Relaxed point defects in Hf2Al4C5 (R-3m)

Each is one defect in a periodic cell, named by the atoms that it adds and removes. Nearby atoms may have rearranged, and its site needn't be the most stable one. Unless it was free, the lattice is the bulk crystal's, which may come from another functional.

One interstitial N atom (Al28C35Hf14N), relaxed in r2SCAN with the lattice free:
78
Lattice="-8.2863 -2.9049 -0.0107 6.63 -5.8126 -0.0207 24.861 -4.7968 13.6135" pbc="T T T"
C -3.325 -5.823 -0.016
C 0.002 -5.77 0.022
C 3.317 -5.815 0
C 6.626 -5.796 0.026
C -4.951 -2.879 0.036
C -1.657 -2.901 -0.008
C 1.664 -2.882 0.014
Hf -1.66 -6.782 1.315
Hf 1.662 -6.793 1.323
Hf 4.99 -6.774 1.312
Hf -3.315 -3.866 1.312
Hf 0.004 -3.88 1.324
Hf 3.311 -3.871 1.345
Hf 1.657 -0.967 1.339
C 3.323 -7.74 2.703
C 6.631 -7.738 2.692
C -1.655 -4.832 2.702
C 1.664 -4.833 2.703
C 4.967 -4.831 2.709
C 8.287 -4.834 2.704
C 3.318 -1.934 2.711
Al 4.977 -8.71 3.588
Al 8.286 -8.711 3.596
Al 3.321 -5.811 3.614
Al 6.627 -5.798 3.607
Al 9.947 -5.809 3.599
Al 4.977 -2.895 3.615
Al 8.293 -2.897 3.614
C 8.288 -8.719 5.535
C 11.608 -8.718 5.534
C 6.621 -5.801 5.546
C 9.931 -5.819 5.528
C 13.275 -5.819 5.53
C 3.316 -5.82 5.557
C 8.3 -2.903 5.555
Al 6.635 -7.727 5.847
Al 9.947 -7.746 5.844
Al 13.271 -7.747 5.848
Al 16.586 -7.741 5.862
Al 11.603 -4.852 5.861
Al 4.962 -4.832 5.872
Al 8.28 -4.828 5.859
Al 18.233 -8.752 7.729
Al 11.603 -8.712 7.684
Al 14.927 -8.729 7.7
Al 6.626 -5.811 7.713
Al 9.917 -5.831 7.655
Al 13.289 -5.832 7.658
Al 16.574 -5.809 7.692
C 14.916 -10.651 8.025
C 13.269 -7.751 8.042
C 9.944 -7.748 8.034
C 11.603 -4.893 7.971
C 14.918 -4.832 8.048
C 16.583 -7.741 8.069
C 19.88 -7.74 8.069
Al 18.231 -11.091 9.813
Al 14.953 -10.648 9.965
Al 13.324 -7.751 9.987
Al 16.445 -7.553 9.983
Al 20.013 -7.539 9.98
Al 14.873 -4.786 9.991
Al 18.187 -4.85 9.984
N 18.248 -9.58 10.754
C 19.932 -11.7 10.867
C 24.826 -8.81 10.873
C 14.964 -8.713 10.889
C 21.516 -8.656 10.892
C 16.522 -5.727 10.915
C 19.928 -5.723 10.917
C 18.228 -8.302 10.994
Hf 21.519 -12.491 12.281
Hf 26.524 -9.683 12.278
Hf 19.871 -9.616 12.285
Hf 23.217 -9.631 12.251
Hf 18.227 -6.675 12.314
Hf 21.578 -6.73 12.299
Hf 24.876 -6.701 12.287
